Relaxed structures: P63/mmc CrSb(0001) on R-3c Al2O3(0001)

4 cells of CrSb(0001) on 3 of Al2O3(0001), with [1-210] along [10-10]; the film is strained by −1.2% and −1.2% in the plane and +1.3% along its normal. The learned potential PET-MAD placed the film on the substrate, for up to three pairs of terminations. DFT then relaxed up to 6 Å on each side of the interface, with the rest of the substrate held and the rest of the film rigid, and the same atoms of each slab alone.

The interface (48 Al, 20 Cr, 72 O and 20 Sb atoms), relaxed in r2SCAN+rVV10:
160
Lattice="0 8.2256 0 -7.1236 -4.1128 0 0 0 43.2" pbc="T T F"
Al -2.374 -1.37 6.624
Al -4.748 2.742 6.624
Al 0.001 2.742 6.624
O -6.32 -2.845 6.817
O -4.053 -1.332 6.816
O -6.249 0.062 6.816
O -1.5 0.062 6.816
O -3.945 1.268 6.817
O -6.427 2.781 6.816
O -1.678 2.781 6.816
O -3.874 4.175 6.816
O -1.571 5.381 6.817
Al -2.374 1.37 7.699
Al -4.749 5.483 7.699
Al 0 5.483 7.699
Al -4.749 0 7.963
Al 0 0 7.963
Al -2.374 4.112 7.963
O -5.489 -1.463 8.963
O -3.112 0.089 8.963
O -5.646 1.371 8.964
O -0.896 1.371 8.964
O -3.115 2.649 8.963
O -5.486 4.202 8.963
O -0.737 4.202 8.963
O -3.271 5.484 8.964
O -0.74 6.762 8.963
Al -4.749 2.741 9.838
Al 0 2.741 9.838
Al -2.374 6.854 9.838
Al -4.749 -2.742 10.295
Al -2.375 1.371 10.295
Al 0 5.484 10.295
O -6.396 -2.631 11.14
O -3.829 -1.371 11.14
O -6.396 -0.111 11.14
O -1.647 -0.111 11.14
O -4.022 1.482 11.14
O -6.203 2.742 11.14
O -1.454 2.742 11.14
O -4.022 4.001 11.14
O -1.647 5.595 11.14
Al -4.749 0 11.979
Al 0 0 11.979
Al -2.374 4.113 11.979
Al -2.374 -1.371 12.461
Al -4.749 2.742 12.461
Al 0 2.742 12.461
O -5.476 -1.259 13.299
O -3.295 0 13.299
O -5.476 1.26 13.299
O -0.727 1.259 13.299
O -3.102 2.853 13.299
O -5.669 4.113 13.299
O -0.92 4.113 13.299
O -3.102 5.372 13.299
O -0.727 6.966 13.299
Al -4.749 -2.742 14.137
Al -2.374 1.371 14.137
Al 0 5.484 14.137
Al -4.749 0 14.62
Al 0 0 14.62
Al -2.374 4.113 14.62
O -6.203 -2.742 15.458
O -4.022 -1.482 15.458
O -6.396 0.111 15.458
O -1.647 0.111 15.458
O -3.829 1.371 15.458
O -6.396 2.63 15.458
O -1.647 2.631 15.458
O -4.022 4.224 15.458
O -1.454 5.484 15.458
Al -2.374 -1.371 16.296
Al -4.749 2.742 16.296
Al 0 2.742 16.296
Al -4.749 -2.742 16.779
Al -2.374 1.371 16.779
Al 0 5.484 16.779
O -5.669 -1.371 17.617
O -3.102 -0.111 17.617
O -5.476 1.482 17.617
O -0.727 1.482 17.617
O -3.295 2.742 17.617
O -5.476 4.001 17.617
O -0.727 4.001 17.617
O -3.102 5.595 17.617
O -0.92 6.855 17.617
Al -4.749 0 18.444
Al 0 -0.001 18.424
Al -2.374 4.113 18.468
Al -2.376 -1.37 18.938
Al -4.748 2.742 18.938
Al 0 2.742 18.938
O -6.378 -2.849 19.762
O -4.017 -1.283 19.769
O -6.223 0.002 19.771
O -1.466 0.017 19.758
O -4.01 1.276 19.77
O -6.401 2.834 19.76
O -1.648 2.835 19.823
O -3.84 4.123 19.821
O -1.643 5.38 19.826
Al -4.752 -2.729 20.741
Al -7.113 1.365 20.736
Al -2.387 1.36 20.74
Al -4.748 -0.002 21.028
Al -7.122 4.111 20.971
Al -2.377 4.111 21.097
O -5.431 -1.431 21.889
O -3.167 0.119 21.869
O -5.649 1.303 21.875
O -0.857 1.294 21.944
O -5.566 4.207 21.933
O -0.691 6.829 21.937
O -3.136 2.704 22.015
O -0.779 4.162 22.011
O -3.211 5.475 22.01
Al -7.051 -1.45 22.485
Al -2.337 -1.262 22.483
Al -4.864 2.713 22.484
Cr -0.023 0.041 23.983
Cr -2.767 2.009 23.999
Cr -0.307 4.853 23.976
Cr -4.082 5.591 23.971
Sb -6.298 -1.796 25.204
Sb -2.443 -0.365 25.182
Sb -5.587 2.256 25.174
Sb -2.397 4.17 25.621
Cr -0.033 0.025 26.697
Cr -3.708 -2.043 26.828
Cr -7.117 0.163 26.836
Cr -3.507 2.034 26.843
Sb -4.776 0.046 28.234
Sb -1.184 2.088 28.192
Sb -4.803 4.151 28.202
Sb -1.214 6.238 28.206
Cr -3.589 -2.013 29.604
Cr -0.027 0.043 29.604
Cr -3.589 2.099 29.604
Cr -0.027 4.156 29.604
Sb -5.963 -2.013 30.997
Sb -2.402 0.043 30.997
Sb -5.963 2.099 30.997
Sb -2.402 4.156 30.997
Cr -3.589 -2.013 32.39
Cr -0.027 0.043 32.39
Cr -3.589 2.099 32.39
Cr -0.027 4.156 32.39
Sb -4.776 0.043 33.782
Sb -1.214 2.099 33.782
Sb -4.776 4.156 33.782
Sb -1.214 6.212 33.782
Cr -3.589 -2.013 35.175
Cr -0.027 0.043 35.175
Cr -3.589 2.099 35.175
Cr -0.027 4.156 35.175
Sb -5.963 -2.013 36.568
Sb -2.402 0.043 36.568
Sb -5.963 2.099 36.568
Sb -2.402 4.156 36.568

The strained slab of P63/mmc CrSb(0001) alone (20 Cr and 20 Sb atoms), relaxed in r2SCAN+rVV10:
40
Lattice="0 8.2256 0 -7.1236 -4.1128 0 0 0 25.6" pbc="T T F"
Cr -3.583 -2.042 6.579
Cr -0.021 0.014 6.579
Cr -3.583 2.07 6.579
Cr -0.021 4.127 6.579
Sb -5.96 -2.047 7.904
Sb -2.398 0.01 7.904
Sb -5.96 2.066 7.904
Sb -2.398 4.122 7.904
Cr -3.586 -2.047 9.32
Cr -0.024 0.009 9.32
Cr -3.586 2.066 9.32
Cr -0.024 4.122 9.32
Sb -4.774 0.007 10.689
Sb -1.213 2.063 10.689
Sb -4.774 4.119 10.689
Sb -1.213 6.176 10.689
Cr -3.587 -2.05 12.104
Cr -0.026 0.006 12.104
Cr -3.587 2.063 12.104
Cr -0.026 4.119 12.104
Sb -5.962 -2.05 13.496
Sb -2.4 0.006 13.496
Sb -5.962 2.063 13.496
Sb -2.4 4.119 13.496
Cr -3.587 -2.05 14.889
Cr -0.026 0.006 14.889
Cr -3.587 2.063 14.889
Cr -0.026 4.119 14.889
Sb -4.775 0.006 16.282
Sb -1.213 2.063 16.282
Sb -4.775 4.119 16.282
Sb -1.213 6.176 16.282
Cr -3.587 -2.05 17.675
Cr -0.026 0.006 17.675
Cr -3.587 2.063 17.675
Cr -0.026 4.119 17.675
Sb -5.962 -2.05 19.067
Sb -2.4 0.006 19.067
Sb -5.962 2.063 19.067
Sb -2.4 4.119 19.067

The interface (48 Al, 20 Cr, 72 O and 20 Sb atoms), relaxed in r2SCAN+rVV10:
160
Lattice="0 8.2256 0 -7.1236 -4.1128 0 0 0 44.8" pbc="T T F"
Al -2.374 -1.37 6.963
Al -4.748 2.742 6.963
Al 0.001 2.742 6.963
O -6.32 -2.845 7.155
O -4.053 -1.332 7.154
O -6.249 0.062 7.155
O -1.5 0.062 7.155
O -3.945 1.268 7.155
O -6.427 2.781 7.154
O -1.678 2.781 7.154
O -3.874 4.175 7.155
O -1.571 5.381 7.155
Al -2.374 1.37 8.038
Al -4.749 5.483 8.038
Al 0 5.483 8.038
Al -4.749 0 8.301
Al 0 0 8.301
Al -2.374 4.112 8.301
O -5.489 -1.463 9.301
O -3.112 0.089 9.302
O -5.646 1.371 9.303
O -0.896 1.371 9.303
O -3.115 2.649 9.301
O -5.486 4.202 9.302
O -0.737 4.202 9.302
O -3.271 5.484 9.303
O -0.74 6.762 9.301
Al -4.749 2.741 10.177
Al 0 2.741 10.177
Al -2.374 6.854 10.177
Al -4.749 -2.742 10.633
Al -2.375 1.371 10.633
Al 0 5.484 10.633
O -6.396 -2.631 11.479
O -3.829 -1.371 11.479
O -6.396 -0.111 11.479
O -1.647 -0.111 11.479
O -4.022 1.482 11.479
O -6.203 2.742 11.479
O -1.454 2.742 11.479
O -4.022 4.001 11.479
O -1.647 5.595 11.479
Al -4.749 0 12.317
Al 0 0 12.317
Al -2.374 4.113 12.317
Al -2.374 -1.371 12.8
Al -4.749 2.742 12.8
Al 0 2.742 12.8
O -5.476 -1.259 13.638
O -3.295 0 13.638
O -5.476 1.26 13.638
O -0.727 1.259 13.638
O -3.102 2.853 13.638
O -5.669 4.113 13.638
O -0.92 4.113 13.638
O -3.102 5.372 13.638
O -0.727 6.966 13.638
Al -4.749 -2.742 14.476
Al -2.374 1.371 14.476
Al 0 5.484 14.476
Al -4.749 0 14.958
Al 0 0 14.958
Al -2.374 4.113 14.958
O -6.203 -2.742 15.796
O -4.022 -1.482 15.796
O -6.396 0.111 15.796
O -1.647 0.111 15.796
O -3.829 1.371 15.796
O -6.396 2.63 15.796
O -1.647 2.631 15.796
O -4.022 4.224 15.796
O -1.454 5.484 15.796
Al -2.374 -1.371 16.634
Al -4.749 2.742 16.634
Al 0 2.742 16.634
Al -4.749 -2.742 17.117
Al -2.374 1.371 17.117
Al 0 5.484 17.117
O -5.669 -1.371 17.955
O -3.102 -0.111 17.955
O -5.476 1.482 17.955
O -0.727 1.482 17.955
O -3.295 2.742 17.955
O -5.476 4.001 17.955
O -0.727 4.001 17.955
O -3.102 5.595 17.955
O -0.92 6.855 17.955
Al -4.765 -0.026 18.809
Al -0.014 0.028 18.808
Al -2.343 4.11 18.808
Al -4.749 2.741 19.168
Al 0.001 2.742 19.304
Al -2.373 6.854 19.291
O -6.379 -2.856 20.12
O -4.035 -1.256 20.106
O -6.21 0.017 20.119
O -1.442 0.011 20.106
O -1.657 2.841 20.119
O -1.643 5.355 20.105
O -4.038 1.378 20.218
O -6.284 2.804 20.22
O -3.925 4.04 20.216
Al -4.773 -2.704 21.173
Al -2.328 1.374 21.174
Al -0.02 5.441 21.177
Al -4.756 -0.031 21.43
Al -0.021 0.02 21.431
Al -2.345 4.121 21.432
Al -4.748 2.742 21.771
O -3.153 0.083 22.205
O -3.245 5.453 22.206
O -0.725 6.803 22.204
O -5.493 -1.409 22.293
O -5.604 1.313 22.304
O -0.846 1.347 22.293
O -3.083 2.711 22.304
O -5.555 4.199 22.307
O -0.783 4.17 22.294
Al -2.374 -1.371 22.682
Al -7.123 -1.373 22.883
Sb -5.878 0.779 24.955
Sb -2.463 2.712 24.956
Sb -5.843 4.705 24.951
Sb -2.349 6.838 25.255
Cr -7.105 -1.389 26.009
Cr -3.574 0.705 26.265
Cr -7.053 2.738 26.267
Cr -3.558 4.734 26.26
Sb -4.785 -1.393 27.576
Sb -1.142 0.72 27.582
Sb -1.133 4.735 27.579
Sb -4.726 2.727 27.717
Cr -7.1 -1.385 29.032
Cr -3.527 0.652 29.022
Cr -7.122 2.731 29.022
Cr -3.525 4.804 29.022
Sb -5.916 0.665 30.424
Sb -2.354 2.721 30.424
Sb -5.916 4.778 30.424
Sb -2.354 6.834 30.424
Cr -7.103 -1.391 31.817
Cr -3.541 0.665 31.817
Cr -7.103 2.721 31.817
Cr -3.541 4.778 31.817
Sb -4.728 -1.391 33.21
Sb -1.167 0.665 33.21
Sb -4.728 2.721 33.21
Sb -1.167 4.778 33.21
Cr -7.103 -1.391 34.603
Cr -3.541 0.665 34.603
Cr -7.103 2.721 34.603
Cr -3.541 4.778 34.603
Sb -5.916 0.665 35.995
Sb -2.354 2.721 35.995
Sb -5.916 4.778 35.995
Sb -2.354 6.834 35.995
Cr -7.103 -1.391 37.388
Cr -3.541 0.665 37.388
Cr -7.103 2.721 37.388
Cr -3.541 4.778 37.388

The strained slab of P63/mmc CrSb(0001) alone (20 Cr and 20 Sb atoms), relaxed in r2SCAN+rVV10:
40
Lattice="0 8.2256 0 -7.1236 -4.1128 0 0 0 25.6" pbc="T T F"
Sb -7.039 -2.792 6.716
Sb -3.477 -0.736 6.716
Sb -7.039 1.32 6.716
Sb -3.477 3.377 6.716
Cr -4.668 1.315 7.882
Cr -1.106 3.371 7.882
Cr -4.668 5.428 7.882
Cr -1.106 7.484 7.882
Sb -5.856 -0.744 9.295
Sb -2.295 1.313 9.295
Sb -5.856 3.369 9.295
Sb -2.295 5.426 9.295
Cr -4.667 1.318 10.699
Cr -1.105 3.374 10.699
Cr -4.667 5.43 10.699
Cr -1.105 7.487 10.699
Sb -7.044 -2.8 12.104
Sb -3.483 -0.744 12.104
Sb -7.044 1.313 12.104
Sb -3.483 3.369 12.104
Cr -4.67 1.313 13.496
Cr -1.108 3.369 13.496
Cr -4.67 5.425 13.496
Cr -1.108 7.482 13.496
Sb -5.857 -0.744 14.889
Sb -2.295 1.313 14.889
Sb -5.857 3.369 14.889
Sb -2.295 5.426 14.889
Cr -4.67 1.313 16.282
Cr -1.108 3.369 16.282
Cr -4.67 5.425 16.282
Cr -1.108 7.482 16.282
Sb -7.044 -2.8 17.675
Sb -3.483 -0.744 17.675
Sb -7.044 1.313 17.675
Sb -3.483 3.369 17.675
Cr -4.67 1.313 19.067
Cr -1.108 3.369 19.067
Cr -4.67 5.425 19.067
Cr -1.108 7.482 19.067
